Relaxed crystal structures

La2CoSn4 (Amm2), relaxed in r2SCAN:
{"group": "Amm2", "cell": {"a": 4.536, "b": 4.572, "c": 17.926}, "sites": [["La", "2a", 0, 0, 0], ["La", "2b", 0.5, 0, 0.211], ["Co", "2a", 0, 0, 0.7957], ["Sn", "2a", 0, 0, 0.3624], ["Sn", "2a", 0, 0, 0.6541], ["Sn", "2b", 0.5, 0, 0.5509], ["Sn", "2b", 0.5, 0, 0.8605]]}

LaCoNi4 (P-6m2), relaxed in r2SCAN:
{"group": "P-6m2", "cell": {"a": 4.976, "c": 3.934}, "sites": [["La", "1a", 0, 0, 0], ["Co", "1c", "1/3", "2/3", 0], ["Ni", "1e", "2/3", "1/3", 0], ["Ni", "3k", 0.4995, 0.5005, 0.5]]}

LaCo2Ir3 (P6/mmm), relaxed in PBE:
{"group": "P6/mmm", "cell": {"a": 5.348, "c": 4.03}, "sites": [["La", "1a", 0, 0, 0], ["Co", "2c", "1/3", "2/3", 0], ["Ir", "3g", 0.5, 0, 0.5]]}

LaCoSn (Pnma), relaxed in r2SCAN:
{"group": "Pnma", "cell": {"a": 8.106, "b": 4.79, "c": 7.162}, "sites": [["La", "4c", 0.0376, 0.25, 0.6867], ["Co", "4c", 0.3565, 0.25, 0.4344], ["Sn", "4c", 0.1872, 0.25, 0.1158]]}

LaMgCo4 (F-43m), relaxed in PBE:
{"group": "F-43m", "cell": {"a": 7.16}, "sites": [["La", "4a", 0, 0, 0], ["Mg", "4c", 0.25, 0.25, 0.25], ["Co", "16e", 0.624, 0.624, 0.624]]}
